Relaxed structures from a DFT study of interstitial H near the interface of amorphous HfO2 on amorphous InGaZn4O7

They can include metastable forms and reference structures, such as a clean host or a free molecule. Learned potentials proposed many of the starting structures, and made any amorphous part.

A periodic cell (Ga22HHf80In22O314Zn88, charge -1), relaxed in HSE06:
527
Lattice="11 11 0 -11 11 0 0 0 26.5684" pbc="T T T"
O 4.364 8.593 0.127
O -6.659 8.603 0.154
O 2.908 6.497 0.634
O -0.061 7.133 0.588
O -0.095 18.119 0.552
O 2.884 17.484 0.663
In 1.532 2.528 0.79
In 1.464 13.499 0.835
O -4.267 8.953 0.927
O 6.742 8.972 0.925
O -1.326 9.493 0.929
O -1.306 20.522 0.888
Zn 0.12 10.784 1.045
Zn 0.157 21.805 1.034
Zn -3.682 7.089 1.141
Zn -3.685 18.107 1.095
O -4.867 5.536 1.34
O -4.863 16.55 1.294
O 1.324 4.471 1.419
Zn 2.828 8.367 1.413
Zn -5.107 12.78 1.409
Zn 5.891 12.764 1.389
O 1.254 15.456 1.45
Zn -8.188 8.371 1.469
O 1.821 9.955 1.497
O -5.85 10.964 1.549
O 5.12 10.963 1.529
O -9.188 9.96 1.592
In -3.055 10.498 1.586
In 7.958 10.506 1.575
Zn 4.391 6.049 1.938
O -0.107 1.612 1.985
O -0.139 12.575 2.017
Zn 4.389 17.05 1.967
Zn -0.852 7.935 2.213
Zn -7.695 11.055 2.177
Zn 3.283 11.053 2.163
Zn -0.846 18.947 2.176
O -3.19 12.417 2.311
O 7.834 12.423 2.295
O -8.354 12.881 2.429
Zn -5.488 9.128 2.531
Zn 5.506 9.155 2.511
O 2.62 12.868 2.458
O -5.567 14.215 2.594
O 5.428 14.177 2.599
Ga -1.679 2.36 2.738
O -2.107 4.119 2.686
Zn -4.089 4.352 2.711
O -2.093 15.112 2.652
Zn -4.073 15.382 2.661
O -2.584 7.228 2.806
Ga -1.701 13.348 2.755
O -2.579 18.234 2.768
O -6.804 7.802 2.896
O 4.201 7.814 2.866
Zn 1.479 5.161 3.172
Zn 1.477 16.162 3.187
O 3.46 5.413 3.584
O -3.959 9.927 3.58
O 7.028 9.953 3.581
O 3.455 16.4 3.6
Zn 0.998 1.84 3.686
O 0.121 6.479 3.675
Zn 0.983 12.845 3.709
In -7.248 14.213 3.707
In 3.746 14.2 3.716
O 0.12 17.5 3.652
O -0.74 9.149 3.944
O -0.757 20.163 3.924
O -7.027 10.582 4.031
O 3.976 10.593 4.021
In -1.957 5.69 4.136
In -1.935 16.688 4.092
O 1.74 3.521 4.405
Zn 8.199 8.647 4.387
Zn -5.218 11.205 4.392
Zn 5.773 11.245 4.396
O 1.735 14.52 4.417
O -1.027 1.877 4.479
Zn -2.787 8.668 4.462
O -1.033 12.871 4.493
O -3.907 4.872 4.632
Ga 3.609 7.044 4.582
O 2.183 8.357 4.592
O -3.88 15.87 4.585
Ga 3.598 18.016 4.631
O 2.177 19.342 4.597
Zn -0.852 10.934 4.728
Zn 10.128 10.943 4.718
Ga 0.407 7.927 4.785
Ga 0.393 18.946 4.768
O -5.977 13.062 5.016
O -9.729 11.299 5.091
O 1.278 11.306 5.094
O 5.011 13.089 5.057
Ga -8.274 10.017 5.177
Ga 2.734 10.031 5.176
Zn -4.615 14.348 5.433
Zn 6.373 14.366 5.517
O -2.702 18.183 5.643
O -2.714 7.178 5.695
O -5.956 7.375 5.71
O 5.057 7.389 5.668
O -0.936 15.95 5.834
Zn 1.05 4.673 5.877
O -0.951 4.95 5.87
Zn 1.064 15.675 5.888
Zn -4.456 17.145 6.028
Zn -1.425 3.047 6.087
Zn -4.47 6.149 6.091
O -2.096 10.406 6.109
O 8.909 10.441 6.13
Zn -1.415 14.054 6.082
O 2.387 6.093 6.201
O 2.4 17.077 6.226
O -4.983 10.812 6.38
O 6.013 10.865 6.389
O 0.096 7.921 6.59
Ga 1.205 12.343 6.65
O 0.091 18.934 6.576
Ga 1.195 1.331 6.65
Zn 5.374 8.984 6.723
Zn -6.313 12.273 6.738
O -3.213 13.41 6.702
Zn -5.672 8.946 6.829
Zn 4.686 12.327 6.794
O 7.78 13.424 6.75
O -5.591 15.527 6.823
O 0.475 2.979 6.903
O -7.726 9.479 6.893
O 3.303 9.497 6.886
Ga -3.32 11.494 6.945
O 0.486 13.989 6.915
O 5.387 15.52 6.916
Ga 7.687 11.517 6.963
In -1.522 6.556 7.347
In -1.512 17.561 7.29
Zn 3.743 5.297 7.361
Zn -0.818 9.564 7.371
O -8.131 12.101 7.39
O 2.867 12.122 7.412
Zn -0.811 20.573 7.361
Zn 2.012 7.681 7.52
Zn 3.732 16.325 7.477
Zn 2.012 18.673 7.55
O 0.116 0.304 7.732
O 0.146 11.28 7.714
O -3.315 16.517 7.944
O -3.337 5.525 8.033
O 6.365 8.348 8.321
O -4.696 8.314 8.418
O -5.699 13.023 8.422
In -4.368 14.654 8.354
Ga -8.325 10.446 8.486
Ga 2.687 10.458 8.485
O 5.249 13.048 8.532
In 6.597 14.685 8.462
Zn 0.681 3.883 8.691
O 2.659 4.125 8.744
O -0.284 5.565 8.749
O -1.606 8.385 8.748
O -3.25 11.26 8.743
Zn 0.665 14.894 8.709
O -0.29 16.585 8.706
O -1.624 19.404 8.741
O 3.535 6.906 8.751
O 7.684 11.272 8.773
O 3.495 17.881 8.778
O 1.492 9.083 8.855
O 2.627 15.15 8.927
O 1.451 20.097 8.86
Zn -7.638 13.35 9.143
Zn 3.336 13.361 9.244
Zn 4.659 8.359 9.421
Ga 0.293 11.917 9.444
Ga 0.261 0.942 9.463
In -4.207 17.464 9.545
In -4.213 6.498 9.647
O -6.803 10.221 9.614
O 4.22 10.251 9.606
Zn 5.754 11.555 9.642
Zn -6.405 8.297 9.656
Zn -5.312 11.625 9.708
O -0.248 2.626 9.846
In -3.298 9.368 9.809
In 7.692 9.36 9.811
O -8.935 11.795 9.82
O 2.089 11.774 9.848
O -0.271 13.587 9.796
O -5.587 15.898 9.939
O 5.386 15.943 10.076
In 3.361 5.489 10.278
In -0.054 8.926 10.285
O -3.567 14.134 10.335
In -0.114 19.964 10.264
O -0.832 10.872 10.38
O 10.107 10.913 10.403
Zn -2.694 12.358 10.387
O 7.379 14.126 10.437
In 3.329 16.555 10.435
Ga -0.704 16.939 10.435
Ga -0.673 5.907 10.486
Zn 8.267 12.35 10.491
O 6.103 7.98 10.803
O -2.547 17.127 10.848
O -2.519 6.111 10.903
O -4.779 8.059 10.932
O -6.766 12.969 10.9
O 0.541 7.135 11.085
O -4.059 11.014 11.077
O 6.904 10.995 11.127
O 4.087 13.105 11.087
O 0.499 18.169 11.05
Zn -5.37 14.335 11.264
Zn 5.579 14.378 11.397
O -2.018 8.883 11.484
In -7.657 10.975 11.507
O -2.066 19.888 11.493
O -7.252 7.326 11.6
In 3.36 10.965 11.571
Zn -2.544 15.276 11.602
Zn -2.548 4.271 11.661
O -0.522 15.572 11.673
Zn -0.177 2.662 11.804
O 2.48 4.44 11.825
O -0.533 4.584 11.784
Zn -0.209 13.638 11.755
O 3.732 6.912 11.947
O 1.635 9.8 11.965
O -9.424 9.913 11.962
O 2.429 15.721 12.144
Zn 2.027 19.044 12.092
Zn 2.056 7.934 12.225
Zn -1.511 10.636 12.23
Zn 9.438 10.62 12.287
O -1.879 12.611 12.263
O 9.124 12.617 12.331
Zn -8.147 13.636 12.368
Zn 2.745 13.711 12.384
Ga 5.203 7.928 12.493
Zn -2.695 18.379 12.535
Zn -2.678 7.422 12.553
Ga -5.815 8.019 12.596
O 4.746 9.69 12.576
O -6.251 9.836 12.652
Zn -4.535 10.786 12.924
O 1.054 12.842 12.943
O 1.08 1.936 13.035
Zn 6.375 10.771 12.995
O -5.832 14.933 13.053
Zn 0.572 16.498 13.056
Zn 3.563 5.219 13.229
Zn 0.289 5.592 13.25
O 5.159 15.015 13.214
O -4.443 7.027 13.41
O 6.529 7.021 13.394
O -7.294 12.086 13.36
O 3.771 11.862 13.505
O -2.821 15.101 13.511
O -2.802 4.108 13.581
Zn 1.097 10.816 13.73
Zn -9.932 10.915 13.727
O 1.464 18.169 13.706
O 1.404 7.086 13.823
O -4.379 12.582 13.776
O 6.563 12.62 13.827
Ga -2.674 13.285 13.837
Zn 3.49 15.969 13.815
O -1.381 17.668 13.81
O -1.426 6.683 13.941
O -0.789 9.978 13.877
Ga 8.293 13.277 13.897
O -0.762 21.003 13.928
Zn -4.48 5.103 13.962
Zn -4.556 16.034 14.002
O -3.813 9.569 14.282
O 7.264 9.613 14.298
Zn -0.235 19.137 14.322
Zn -0.167 8.175 14.407
O 2.945 14.126 14.395
O -6.476 8.134 14.611
Zn -6.907 10.309 14.58
Hf -6.123 13.245 14.603
O -0.055 15.256 14.569
O 3.017 3.23 14.708
Zn 4.036 10.191 14.683
Hf 4.812 13.192 14.715
O -0.11 4.289 14.755
O 4.556 8.257 14.864
O 2.148 9.616 14.943
O -8.761 9.777 14.894
Hf 1.135 2.711 15.041
O 3.401 5.771 14.985
Hf 1.108 13.655 14.978
O -1.656 12.535 15.174
O 9.327 12.566 15.238
Hf -1.696 16.272 15.296
Hf -2.242 10.331 15.375
Hf 2.588 18.737 15.376
Hf -1.758 5.288 15.45
Hf -4.496 7.857 15.525
Hf 6.563 7.871 15.532
Hf 8.807 10.31 15.466
O 3.026 16.756 15.511
O -3.668 16.912 15.53
O -3.767 5.91 15.631
Hf 2.634 7.582 15.588
O 1.032 11.818 15.574
O -10.006 11.875 15.626
O -6.213 11.694 15.943
O -5.679 14.811 15.854
O -2.551 8.358 16.137
O 4.768 11.7 16.064
O 5.015 14.774 16.068
O 0.67 18.938 16.104
O -2.441 19.349 16.138
O 0.647 7.842 16.221
O -2.77 14.778 16.197
O -2.863 3.783 16.257
Hf 3.443 4.585 16.62
O -0.716 9.965 16.567
O -3.452 11.46 16.554
O 7.576 11.455 16.605
O -0.672 21.001 16.74
O 1.774 14.305 16.797
O 1.748 3.41 16.892
Hf 1.363 10.249 16.905
Hf -9.634 10.302 16.914
O -5.658 6.589 17.017
O 5.62 6.618 17.026
O -5.16 9.122 16.99
O 5.981 9.143 17.031
O -8.05 8.779 17.129
O -1.149 17.012 17.052
O -1.267 6.05 17.237
O 2.966 8.937 17.237
Hf -2.282 13.101 17.199
Hf 8.702 13.096 17.246
Hf 3.298 15.635 17.204
O 3.019 6.426 17.322
Hf -4.372 15.766 17.327
Hf -4.491 4.697 17.379
Hf -0.915 8.067 17.468
Hf -0.788 18.977 17.523
Hf -5.173 11.092 17.652
Hf 5.838 11.051 17.686
O -0.848 3.544 18.131
Hf 4.527 7.897 18.14
O 1.92 11.725 18.1
O -9.122 11.777 18.131
O -0.788 14.487 18.051
Hf -6.542 7.946 18.186
O -0.907 1.064 18.349
O -0.907 12.006 18.284
O -3.801 13.848 18.283
O 7.169 13.838 18.328
O -6.29 15.311 18.282
O 2.946 17.259 18.395
Hf 0.854 13.292 18.525
O 4.817 15.257 18.533
Hf 0.846 2.402 18.571
O 0.303 9.385 18.637
O 0.607 20.222 18.645
O -3.267 16.756 18.686
O -3.438 5.776 18.769
O -2.263 8.646 18.959
O -6.33 9.934 18.956
O 4.695 9.888 18.956
O -3.6 11.254 19.029
O -2.1 19.69 18.987
O 7.414 11.264 19.074
O -5.951 12.543 19.166
O 2.251 14.82 19.192
Hf -1.435 16.101 19.166
O 0.154 17.656 19.211
Hf -1.599 5.104 19.253
O 5.049 12.498 19.259
O 2.127 3.906 19.412
O 0.38 6.857 19.429
Hf -1.721 10.618 19.578
Hf 9.278 10.667 19.608
H 3.681 6.918 19.673
O 5.83 7.585 19.796
O -5.427 7.469 19.868
Hf -6.89 14.348 19.981
Hf 4.1 14.206 20.116
Hf 1.761 16.682 20.108
Hf -3.409 7.736 20.343
Hf -3.863 13.02 20.274
Hf 7.078 12.972 20.326
O -2.49 3.634 20.415
Hf 7.726 7.772 20.37
Hf 0.942 8.748 20.424
O -2.399 14.611 20.368
Hf 1.596 5.592 20.453
Hf 4.279 10.928 20.549
Hf -6.681 11.069 20.539
O 0.549 12.963 20.516
Hf 1.105 19.922 20.505
O 0.458 2.068 20.56
O 2.317 10.264 20.604
O -8.631 10.448 20.661
O 2.657 18.577 20.722
O -2.104 12.123 20.836
O -0.1 15.63 20.776
O -0.254 4.709 20.864
O 8.858 12.145 20.907
O -2.134 6.416 20.981
O -5.177 14.455 21.038
O -2.069 17.341 20.954
O -0.201 21.408 21.047
O -0.244 10.302 21.063
O -7.728 12.797 21.068
O 3.239 12.64 21.163
O 5.8 14.402 21.151
O 3.462 15.936 21.224
O 3.464 4.952 21.348
O 2.359 7.544 21.264
O -2.758 9.527 21.307
O 8.302 9.566 21.33
O -4.91 11.576 21.448
Hf 4.614 7.294 21.52
O 6.054 11.516 21.474
Hf -1.159 2.764 21.645
Hf -1.064 13.722 21.571
Hf -6.373 7.421 21.706
O 4.664 9.378 21.829
Hf 1.505 11.698 21.845
O -6.327 9.481 21.863
Hf -9.464 11.91 21.863
O -0.106 18.955 22.041
O -0.154 7.907 22.103
O -4.361 7.992 22.217
O 6.682 7.992 22.197
O 1.336 16.904 22.343
O 1.235 5.709 22.529
O 5.761 5.861 22.516
Hf -0.844 16.861 22.469
Hf -0.96 5.955 22.628
O -5.337 5.891 22.665
Hf 6.518 10.014 22.724
Hf -4.462 10.062 22.703
O -3.21 13.528 22.666
O 7.781 13.554 22.729
O 1.58 3.028 22.89
Hf -1.122 9.812 22.91
Hf 9.866 9.893 22.882
Hf -4.527 15.06 22.937
O -0.222 1.111 23.038
O -9.544 9.681 22.966
O 1.37 9.721 23.018
O -0.226 12.134 22.964
O 1.652 14.186 22.953
Hf 6.434 15.073 23.003
O -0.77 14.908 23.215
Hf 2.852 15.622 23.159
O -0.827 3.929 23.302
Hf 2.824 4.457 23.251
Hf 1.619 7.643 23.334
O 3.665 7.272 23.378
O 3.515 18.322 23.39
O -2.837 5.478 23.497
O -2.763 16.474 23.472
Hf 1.468 18.674 23.457
O -2.758 10.839 23.588
O 8.216 10.88 23.59
O -6.421 14.423 23.615
O -8.444 11.841 23.678
O 4.54 14.47 23.654
O -2.165 8.172 23.786
O 2.353 11.915 23.759
O -2.185 19.278 23.791
Hf -3.977 7.094 24.144
Hf 7.064 7.078 24.062
O -5.309 11.585 24.25
O 5.657 11.597 24.263
Hf 0.354 2.493 24.547
O -0.039 6.735 24.537
O -4.978 8.911 24.525
O 6.021 8.9 24.525
Hf 0.443 13.463 24.501
O -0.087 17.728 24.496
Hf -3.283 12.49 24.644
Hf 7.657 12.487 24.665
O -0.271 20.711 24.79
O 2.463 5.654 24.862
O -0.336 9.716 24.851
Hf -9.196 10.432 24.923
Hf -6.935 12.809 24.851
Hf 3.984 12.848 24.863
Zn -1.945 15.146 24.901
O 2.389 16.69 24.857
Zn -1.988 4.133 25.001
Hf 1.755 10.401 24.988
O -3.892 14.541 24.958
O 7.081 14.569 25.008
O -1.522 13.091 25.142
O -1.572 2.091 25.215
O 5.581 6.079 25.201
O 2.153 8.407 25.18
O -5.474 6.125 25.285
O 2.106 19.446 25.26
O 2.327 2.935 25.42
Hf 3.906 7.152 25.43
O 2.316 13.915 25.549
Hf 3.83 18.166 25.486
Hf -1.198 19.109 25.646
Hf -1.174 8.077 25.678
O -0.094 15.118 25.733
O -0.097 4.135 25.785
O -7.391 11.015 25.821
O 3.589 11.009 25.782
O -2.854 6.997 25.938
O -2.854 18.018 25.902
O 0.826 0.909 26.015
Hf -5.487 10.164 26.105
Hf 5.493 10.173 26.08
O 0.782 11.888 26.052
Zn -5.141 15.386 26.249
O -3.779 11.401 26.336
Zn 5.81 15.391 26.297
Hf 1.063 5.679 26.378
O 7.192 11.413 26.353
O -5.989 13.609 26.406
O 4.995 13.601 26.399
Hf 1.02 16.635 26.399
